Relaxed structures from a DFT study of Cu(iPr-amd) adsorbed on Al-terminated θ-CuAl2(001)

They can include metastable forms and reference structures, such as a clean host or a free molecule. Learned potentials proposed many of the starting structures, and made any amorphous part.

A slab (Al80C8Cu31H17N2), relaxed in rev-vdW-DF2 with the first 60 atoms held:
138
Lattice="13.5152 0 0 0 13.5152 0 0 0 25" pbc="T T F"
Al 2.275 0.068 6
Al 5.474 0.428 6
Al 13.447 2.275 6
Al 3.131 2.635 6
Al 7.681 2.771 6
Al 10.88 3.131 6
Al 5.338 4.978 6
Al 8.537 5.338 6
Al 13.087 5.474 6
Al 2.771 5.834 6
Al 10.744 7.681 6
Al 0.428 8.041 6
Al 4.978 8.177 6
Al 8.177 8.537 6
Al 2.635 10.384 6
Al 5.834 10.744 6
Al 10.384 10.88 6
Al 0.068 11.24 6
Al 8.041 13.087 6
Al 11.24 13.447 6
Cu 0 0 7.218
Cu 9.461 1.352 7.218
Cu 5.406 2.703 7.218
Cu 1.352 4.055 7.218
Cu 10.812 5.406 7.218
Cu 6.758 6.758 7.218
Cu 2.703 8.109 7.218
Cu 12.164 9.461 7.218
Cu 8.109 10.812 7.218
Cu 4.055 12.164 7.218
Al 3.987 0.924 8.435
Al 7.186 1.284 8.435
Al 11.736 1.419 8.435
Al 1.419 1.779 8.435
Al 9.393 3.627 8.435
Al 12.591 3.987 8.435
Al 3.627 4.122 8.435
Al 6.826 4.482 8.435
Al 1.284 6.33 8.435
Al 4.482 6.69 8.435
Al 9.033 6.826 8.435
Al 12.232 7.186 8.435
Al 6.69 9.033 8.435
Al 9.889 9.393 8.435
Al 0.924 9.529 8.435
Al 4.122 9.889 8.435
Al 12.096 11.736 8.435
Al 1.779 12.096 8.435
Al 6.33 12.232 8.435
Al 9.529 12.591 8.435
Cu 0 0 9.653
Cu 9.461 1.352 9.653
Cu 5.406 2.703 9.653
Cu 1.352 4.055 9.653
Cu 10.812 5.406 9.653
Cu 6.758 6.758 9.653
Cu 2.703 8.109 9.653
Cu 12.164 9.461 9.653
Cu 8.109 10.812 9.653
Cu 4.055 12.164 9.653
Al 5.482 0.422 10.81
Al 13.429 2.271 10.811
Al 3.124 2.603 10.803
Al 7.685 2.781 10.816
Al 10.902 3.122 10.813
Al 5.315 4.979 10.805
Al 8.527 5.31 10.801
Al 13.096 5.52 10.808
Al 2.787 5.832 10.805
Al 10.724 7.677 10.805
Al 4.981 8.199 10.809
Al 8.191 8.54 10.811
Al 2.595 10.378 10.775
Al 5.835 10.729 10.8
Al 10.386 10.909 10.799
Al 0.08 11.237 10.777
Al 8.019 13.097 10.817
Al 11.251 13.431 10.817
Al 2.271 0.064 10.852
Al 0.452 8.069 10.865
Cu 12.189 9.459 12.039
Cu 9.463 1.348 12.128
Cu 5.408 2.703 12.118
Cu 1.348 4.044 12.112
Cu 10.816 5.41 12.127
Cu 6.746 6.758 12.112
Cu 8.11 10.834 12.123
Cu 4.017 12.165 12.126
Cu 0.017 13.487 12.14
Cu 2.669 8.138 12.163
Al 4.458 6.627 13.05
Al 4.215 9.886 13.009
Al 1.679 11.783 13.011
Al 3.952 0.939 13.093
Al 7.164 1.225 13.079
Al 11.759 1.442 13.093
Al 1.464 1.764 13.089
Al 9.351 3.639 13.086
Al 12.579 3.938 13.079
Al 3.63 4.143 13.084
Al 6.865 4.474 13.078
Al 1.235 6.311 13.068
Al 9.021 6.838 13.074
Al 12.251 7.167 13.124
Al 6.687 9.037 13.109
Al 9.822 9.352 13.093
Al 6.307 12.263 13.089
Al 9.639 12.569 13.054
Al 12.147 11.708 13.18
Al 0.925 9.257 13.699
Cu 12.002 9.425 14.358
H 3.134 8.978 14.995
N 1.198 8.995 15.629
H 2.67 6.74 15.932
C 2.635 8.914 15.986
H 9.9 10.241 15.951
H 10.234 7.688 16.167
N 12.475 9.252 16.199
H 2.833 11.056 16.272
H 4.202 7.492 16.435
C 3.105 7.558 16.527
C 0.223 9.037 16.562
H 4.27 10.114 16.74
C 3.168 10.126 16.758
C 10.396 10.362 16.929
H 10.908 11.335 16.928
C 10.682 7.86 17.159
C 11.382 9.222 17.187
H 11.392 7.042 17.355
H 2.855 7.38 17.582
H 9.617 10.372 17.706
H 2.851 10.155 17.809
H 9.881 7.816 17.913
C 0.533 8.838 18.031
H 1.581 8.618 18.21
H 11.79 9.38 18.197
H 13.455 8.005 18.434
H 0.273 9.741 18.605

A slab (Al80C8Cu31H17N2), relaxed in rev-vdW-DF2 with the first 60 atoms held:
138
Lattice="13.5152 0 0 0 13.5152 0 0 0 25" pbc="T T F"
Al 2.275 0.068 6
Al 5.474 0.428 6
Al 13.447 2.275 6
Al 3.131 2.635 6
Al 7.681 2.771 6
Al 10.88 3.131 6
Al 5.338 4.978 6
Al 8.537 5.338 6
Al 13.087 5.474 6
Al 2.771 5.834 6
Al 10.744 7.681 6
Al 0.428 8.041 6
Al 4.978 8.177 6
Al 8.177 8.537 6
Al 2.635 10.384 6
Al 5.834 10.744 6
Al 10.384 10.88 6
Al 0.068 11.24 6
Al 8.041 13.087 6
Al 11.24 13.447 6
Cu 0 0 7.218
Cu 9.461 1.352 7.218
Cu 5.406 2.703 7.218
Cu 1.352 4.055 7.218
Cu 10.812 5.406 7.218
Cu 6.758 6.758 7.218
Cu 2.703 8.109 7.218
Cu 12.164 9.461 7.218
Cu 8.109 10.812 7.218
Cu 4.055 12.164 7.218
Al 3.987 0.924 8.435
Al 7.186 1.284 8.435
Al 11.736 1.419 8.435
Al 1.419 1.779 8.435
Al 9.393 3.627 8.435
Al 12.591 3.987 8.435
Al 3.627 4.122 8.435
Al 6.826 4.482 8.435
Al 1.284 6.33 8.435
Al 4.482 6.69 8.435
Al 9.033 6.826 8.435
Al 12.232 7.186 8.435
Al 6.69 9.033 8.435
Al 9.889 9.393 8.435
Al 0.924 9.529 8.435
Al 4.122 9.889 8.435
Al 12.096 11.736 8.435
Al 1.779 12.096 8.435
Al 6.33 12.232 8.435
Al 9.529 12.591 8.435
Cu 0 0 9.653
Cu 9.461 1.352 9.653
Cu 5.406 2.703 9.653
Cu 1.352 4.055 9.653
Cu 10.812 5.406 9.653
Cu 6.758 6.758 9.653
Cu 2.703 8.109 9.653
Cu 12.164 9.461 9.653
Cu 8.109 10.812 9.653
Cu 4.055 12.164 9.653
Al 2.285 0.089 10.806
Al 5.501 0.4 10.776
Al 13.43 2.28 10.81
Al 3.122 2.624 10.803
Al 10.893 3.112 10.81
Al 5.325 4.98 10.811
Al 8.525 5.296 10.793
Al 13.096 5.49 10.814
Al 2.792 5.823 10.812
Al 10.731 7.689 10.811
Al 0.416 8.026 10.811
Al 4.998 8.219 10.806
Al 8.192 8.519 10.802
Al 2.621 10.396 10.803
Al 10.399 10.899 10.801
Al 0.084 11.233 10.811
Al 8.029 13.095 10.777
Al 11.218 13.438 10.815
Al 7.68 2.757 10.857
Al 5.828 10.781 10.862
Cu 8.085 10.826 12.039
Cu 13.503 0 12.12
Cu 9.425 1.334 12.142
Cu 5.435 2.685 12.129
Cu 1.355 4.059 12.125
Cu 10.823 5.391 12.114
Cu 6.759 6.763 12.121
Cu 2.701 8.101 12.117
Cu 12.165 9.473 12.124
Cu 4.099 12.169 12.159
Al 3.919 0.97 13.018
Al 7.076 0.966 13.019
Al 11.717 1.438 13.098
Al 1.436 1.773 13.095
Al 9.353 3.636 13.086
Al 12.578 3.916 13.072
Al 3.654 4.148 13.083
Al 6.87 4.478 13.094
Al 1.226 6.35 13.077
Al 4.473 6.644 13.079
Al 9.042 6.813 13.076
Al 12.255 7.182 13.096
Al 6.661 9.023 13.122
Al 9.906 9.307 13.089
Al 0.937 9.568 13.084
Al 4.152 9.854 13.062
Al 11.999 11.772 13.06
Al 1.764 12.049 13.051
Al 9.476 12.599 13.178
Al 6.148 12.012 13.709
Cu 8.209 10.689 14.357
H 4.177 13.054 15.012
N 5.761 11.935 15.636
H 10.364 10.037 15.947
H 3.253 10.947 15.917
C 4.542 12.698 15.998
H 8.551 8.208 16.15
N 7.716 10.811 16.198
H 5.621 1.038 16.317
H 2.44 12.44 16.437
C 3.371 11.857 16.524
C 6.568 11.378 16.564
C 4.809 0.467 16.791
H 3.904 1.095 16.783
C 10.043 10.427 16.927
H 10.227 11.511 16.935
C 8.298 8.61 17.145
C 8.568 10.118 17.182
H 7.237 8.39 17.337
H 3.468 11.553 17.575
H 10.667 9.955 17.7
H 5.082 0.29 17.84
H 8.906 8.084 17.896
C 6.195 11.378 18.032
H 8.34 10.485 18.194
H 5.22 11.82 18.216
H 6.177 10.35 18.42
H 6.937 11.942 18.616

A slab (Al80C8Cu31H17N2), relaxed in rev-vdW-DF2 with the first 60 atoms held:
138
Lattice="13.5152 0 0 0 13.5152 0 0 0 25" pbc="T T F"
Al 2.275 0.068 6
Al 5.474 0.428 6
Al 13.447 2.275 6
Al 3.131 2.635 6
Al 7.681 2.771 6
Al 10.88 3.131 6
Al 5.338 4.978 6
Al 8.537 5.338 6
Al 13.087 5.474 6
Al 2.771 5.834 6
Al 10.744 7.681 6
Al 0.428 8.041 6
Al 4.978 8.177 6
Al 8.177 8.537 6
Al 2.635 10.384 6
Al 5.834 10.744 6
Al 10.384 10.88 6
Al 0.068 11.24 6
Al 8.041 13.087 6
Al 11.24 13.447 6
Cu 0 0 7.218
Cu 9.461 1.352 7.218
Cu 5.406 2.703 7.218
Cu 1.352 4.055 7.218
Cu 10.812 5.406 7.218
Cu 6.758 6.758 7.218
Cu 2.703 8.109 7.218
Cu 12.164 9.461 7.218
Cu 8.109 10.812 7.218
Cu 4.055 12.164 7.218
Al 3.987 0.924 8.435
Al 7.186 1.284 8.435
Al 11.736 1.419 8.435
Al 1.419 1.779 8.435
Al 9.393 3.627 8.435
Al 12.591 3.987 8.435
Al 3.627 4.122 8.435
Al 6.826 4.482 8.435
Al 1.284 6.33 8.435
Al 4.482 6.69 8.435
Al 9.033 6.826 8.435
Al 12.232 7.186 8.435
Al 6.69 9.033 8.435
Al 9.889 9.393 8.435
Al 0.924 9.529 8.435
Al 4.122 9.889 8.435
Al 12.096 11.736 8.435
Al 1.779 12.096 8.435
Al 6.33 12.232 8.435
Al 9.529 12.591 8.435
Cu 0 0 9.653
Cu 9.461 1.352 9.653
Cu 5.406 2.703 9.653
Cu 1.352 4.055 9.653
Cu 10.812 5.406 9.653
Cu 6.758 6.758 9.653
Cu 2.703 8.109 9.653
Cu 12.164 9.461 9.653
Cu 8.109 10.812 9.653
Cu 4.055 12.164 9.653
Al 2.273 0.081 10.805
Al 5.505 0.43 10.796
Al 13.427 2.28 10.808
Al 3.132 2.616 10.812
Al 7.69 2.795 10.809
Al 10.897 3.125 10.815
Al 5.32 4.987 10.804
Al 8.528 5.33 10.811
Al 13.085 5.488 10.805
Al 2.789 5.832 10.813
Al 10.708 7.688 10.8
Al 0.421 8.017 10.806
Al 4.969 8.211 10.774
Al 5.829 10.723 10.772
Al 10.381 10.896 10.811
Al 0.117 11.236 10.803
Al 8.029 13.081 10.816
Al 11.234 13.423 10.813
Al 8.169 8.541 10.857
Al 2.666 10.361 10.863
Cu 4.062 12.127 12.037
Cu 9.469 1.347 12.124
Cu 5.416 2.703 12.123
Cu 1.356 4.047 12.116
Cu 10.806 5.4 12.118
Cu 6.755 6.795 12.129
Cu 12.151 9.459 12.11
Cu 8.079 10.791 12.141
Cu 0.008 13.505 12.128
Cu 2.706 8.134 12.158
Al 1.2 6.329 13.048
Al 4.478 6.643 13.044
Al 6.361 9.139 13.019
Al 0.902 9.623 13.031
Al 3.962 0.956 13.1
Al 7.181 1.225 13.065
Al 11.758 1.461 13.083
Al 1.455 1.767 13.076
Al 9.329 3.643 13.074
Al 12.584 3.95 13.085
Al 3.641 4.16 13.088
Al 6.851 4.502 13.088
Al 9.047 6.864 13.09
Al 12.241 7.179 13.087
Al 9.874 9.35 13.095
Al 12.052 11.742 13.079
Al 6.336 12.237 13.12
Al 9.557 12.565 13.091
Al 1.794 12.114 13.161
Al 3.814 9.824 13.717
Cu 4.107 12.257 14.362
H 2.587 7.864 15.006
N 3.478 9.584 15.638
H 4.903 0.895 15.906
C 2.847 8.287 15.995
H 4.753 7.236 16.064
H 0.863 9.146 16.192
N 4.201 11.722 16.195
H 6.766 12.699 16.18
H 3.346 6.247 16.517
C 3.797 7.248 16.611
C 3.84 10.493 16.567
H 0.986 7.449 16.713
C 1.503 8.421 16.719
H 3.383 0.711 16.821
C 4.473 0.573 16.869
C 6.354 12.436 17.168
C 4.834 12.635 17.167
H 6.626 11.391 17.379
H 4.878 1.229 17.654
H 4.02 7.412 17.674
H 1.593 8.747 17.765
H 6.832 13.08 17.922
C 3.86 10.147 18.041
H 3.517 9.135 18.238
H 4.453 12.416 18.177
H 4.881 10.237 18.44
H 3.22 10.84 18.607

A slab (Al80C8Cu31H17N2), relaxed in rev-vdW-DF2 with the first 60 atoms held:
138
Lattice="13.5152 0 0 0 13.5152 0 0 0 25" pbc="T T F"
Al 2.275 0.068 6
Al 5.474 0.428 6
Al 13.447 2.275 6
Al 3.131 2.635 6
Al 7.681 2.771 6
Al 10.88 3.131 6
Al 5.338 4.978 6
Al 8.537 5.338 6
Al 13.087 5.474 6
Al 2.771 5.834 6
Al 10.744 7.681 6
Al 0.428 8.041 6
Al 4.978 8.177 6
Al 8.177 8.537 6
Al 2.635 10.384 6
Al 5.834 10.744 6
Al 10.384 10.88 6
Al 0.068 11.24 6
Al 8.041 13.087 6
Al 11.24 13.447 6
Cu 0 0 7.218
Cu 9.461 1.352 7.218
Cu 5.406 2.703 7.218
Cu 1.352 4.055 7.218
Cu 10.812 5.406 7.218
Cu 6.758 6.758 7.218
Cu 2.703 8.109 7.218
Cu 12.164 9.461 7.218
Cu 8.109 10.812 7.218
Cu 4.055 12.164 7.218
Al 3.987 0.924 8.435
Al 7.186 1.284 8.435
Al 11.736 1.419 8.435
Al 1.419 1.779 8.435
Al 9.393 3.627 8.435
Al 12.591 3.987 8.435
Al 3.627 4.122 8.435
Al 6.826 4.482 8.435
Al 1.284 6.33 8.435
Al 4.482 6.69 8.435
Al 9.033 6.826 8.435
Al 12.232 7.186 8.435
Al 6.69 9.033 8.435
Al 9.889 9.393 8.435
Al 0.924 9.529 8.435
Al 4.122 9.889 8.435
Al 12.096 11.736 8.435
Al 1.779 12.096 8.435
Al 6.33 12.232 8.435
Al 9.529 12.591 8.435
Cu 0 0 9.653
Cu 9.461 1.352 9.653
Cu 5.406 2.703 9.653
Cu 1.352 4.055 9.653
Cu 10.812 5.406 9.653
Cu 6.758 6.758 9.653
Cu 2.703 8.109 9.653
Cu 12.164 9.461 9.653
Cu 8.109 10.812 9.653
Cu 4.055 12.164 9.653
Al 3.133 2.601 10.748
Al 2.636 10.364 10.74
Al 0.075 11.218 10.738
Al 13.469 2.247 10.832
Al 7.7 2.812 10.794
Al 10.931 3.113 10.801
Al 5.337 4.97 10.816
Al 8.541 5.339 10.811
Al 13.095 5.507 10.804
Al 2.818 5.815 10.783
Al 10.704 7.69 10.787
Al 0.43 8.049 10.814
Al 4.991 8.193 10.821
Al 8.179 8.532 10.809
Al 5.815 10.743 10.81
Al 10.385 10.911 10.805
Al 7.976 13.096 10.766
Al 11.251 13.438 10.802
Al 2.297 0.079 10.917
Al 5.404 0.426 10.871
Cu 9.489 1.367 12.104
Cu 5.44 2.697 12.123
Cu 1.345 4.106 12.095
Cu 10.83 5.393 12.128
Cu 6.752 6.773 12.124
Cu 2.73 8.095 12.114
Cu 12.136 9.469 12.112
Cu 8.113 10.818 12.108
Cu 3.978 12.211 12.237
Cu 0.121 13.462 12.219
Al 7.217 1.155 12.962
Al 1.642 1.919 13.023
Al 1.558 11.358 12.959
Al 11.982 11.78 13.037
Al 11.773 1.378 13.113
Al 9.365 3.636 13.082
Al 12.576 3.872 13.062
Al 3.637 4.083 13.105
Al 6.899 4.503 13.07
Al 1.279 6.319 13.073
Al 4.463 6.583 13.071
Al 9.041 6.848 13.1
Al 12.221 7.165 13.065
Al 6.695 9.049 13.11
Al 9.857 9.344 13.069
Al 4.216 9.868 13.066
Al 6.314 12.197 13.109
Al 9.506 12.618 13.091
Al 0.725 8.957 13.415
Al 4.368 1.021 13.589
Cu 2.286 13.362 13.93
H 6.116 2.422 15.03
H 0.151 12.335 15.427
N 4.626 1.114 15.503
H 2.106 10.685 15.856
N 2.705 13.365 15.863
H 7.165 0.372 16.05
C 5.72 2.001 15.975
H 4.419 3.724 16.226
H 0.081 0.341 16.348
C 3.77 0.485 16.344
C 0.358 12.792 16.407
C 6.925 1.288 16.611
H 7.802 1.953 16.562
C 5.244 3.229 16.761
H 6.071 3.951 16.845
C 2.231 11.15 16.847
C 1.827 12.626 16.79
H 3.285 11.033 17.143
H 13.231 12.301 17.154
H 1.603 10.599 17.565
H 6.783 1.015 17.665
C 4.018 0.494 17.839
H 4.901 2.994 17.778
H 1.925 13.048 17.802
H 4.967 0.955 18.096
H 4.027 12.983 18.231
H 3.221 1.044 18.362
